Relaxed crystal structures

Cu3AsTe4 (P-43m), relaxed in r2SCAN:
{"group": "P-43m", "cell": {"a": 5.965}, "sites": [["Cu", "3c", 0, 0.5, 0.5], ["As", "1a", 0, 0, 0], ["Te", "4e", 0.2628, 0.2628, 0.2628]]}

Cu3AsSe4 (P-43m), relaxed in r2SCAN:
{"group": "P-43m", "cell": {"a": 5.557}, "sites": [["Cu", "3c", 0, 0.5, 0.5], ["As", "1a", 0, 0, 0], ["Se", "4e", 0.258, 0.258, 0.258]]}

Ag3AsSe4 (P-43m), relaxed in r2SCAN:
{"group": "P-43m", "cell": {"a": 5.939}, "sites": [["Ag", "3c", 0, 0.5, 0.5], ["As", "1a", 0, 0, 0], ["Se", "4e", 0.2321, 0.2321, 0.2321]]}

Ag3AsS4 (P-43m), relaxed in r2SCAN:
{"group": "P-43m", "cell": {"a": 5.67}, "sites": [["Ag", "3c", 0, 0.5, 0.5], ["As", "1a", 0, 0, 0], ["S", "4e", 0.2248, 0.2248, 0.2248]]}
